Trigonal Y2VCu3 from first principles

This crystal was built from Y2VIr3 (R-3m; itself a constructed crystal) by replacing Ir by Cu.

Method
The DFT code relaxed the cell in r2SCAN, with the DFT code's soft PAW datasets, plane waves to 500 eV, Gaussian smearing of 0.1 eV. A copy was also relaxed with the hybrid HSE06, PBEsol and the machine-learned potential PET-OMat-S.

Computing times, on virtual CPUs of a shared AMD EPYC server
Method | k-points | One run
r2SCAN | 9×9×9 | 1.7 min on 1 CPU
PBEsol | 9×9×9 | 67 s on 1 CPU
r2SCAN (second run) | 9×9×9 | 84 s on 1 CPU
HSE06 | 7×7×7 | 68 s on 8 CPUs
HSE12s | 7×7×7 | 74 s on 8 CPUs
PET-OMat-S | n/a | under 1 s on 1 CPU
PBEsol+DMFT (w2dynamics) | 10×10×10 | not given
One run is the wall time to compute the 6-atom cell from scratch, at fixed geometry with those k-points, plus any analysis of its bands, orbitals and charges, which differs between methods. DMFT's k-points and times are for primitive cells, which can have fewer atoms, and one run covers its bands and all the iterations of its loop.

r2SCAN tends to overstate a metal's moments. HSE06 tends to make a metal's bands too wide and its moments too large, so a GGA is often nearer to measurement. The density of states is a broadened average over interpolated bands, and can be 20% or more from the value at the Fermi level itself. Bulk Y2VCu3 was computed with parallel spins. At its relaxed geometry under PBEsol, the lower of two antiparallel starts ends about 55 meV per magnetic atom higher, and no other order was tried. That test may not hold for r2SCAN, which finds much larger moments.

Structure
The crystal is trigonal, R-3m (No. 166, hexagonal axes), with a = 5.338 Å, c = 13.083 Å. Its sites are V 3a (0, 0, 0); Y 6c (0, 0, 0.3743); Cu 9d (0, 1/2, 1/2).

Properties
Formation energy (eV/atom): r2SCAN gives −0.052, HSE06 gives −0.128, PBEsol gives 0.009, PET-OMat-S gives −0.011
Spin moment per atom (μB): r2SCAN gives 0.63, HSE06 gives 0.70, PBEsol gives 0.47
Volume per atom (Å³): r2SCAN gives 17.93, HSE06 gives 18.66, PBEsol gives 17.06, PET-OMat-S gives 17.78
Bulk modulus (GPa): PBEsol gives 88, PET-OMat-S gives 76
Density of states at E_F (states/eV per atom): r2SCAN gives 0.70, HSE06 gives 0.40, PBEsol gives 1.01
Shear modulus (GPa): PBEsol gives 29, PET-OMat-S gives 23
Debye temperature from elasticity (K): PBEsol gives 269, PET-OMat-S gives 241

It has no band gap in r2SCAN. It has none in HSE06 or HSE12s either. Dynamical mean-field theory (PBEsol+DMFT in w2dynamics; U = 4.9 eV and J = 0.64 eV on V d) describes the paramagnet at 600 K. Such results depend on U and J. The paramagnet is a bad metal, in which d electrons of V scatter too strongly to form quasiparticles, so it has no mass enhancement. It has unscreened d moments of up to 2.9 μB.

Stability
At 0 K, PBEsol finds no imaginary vibration at the zone centre.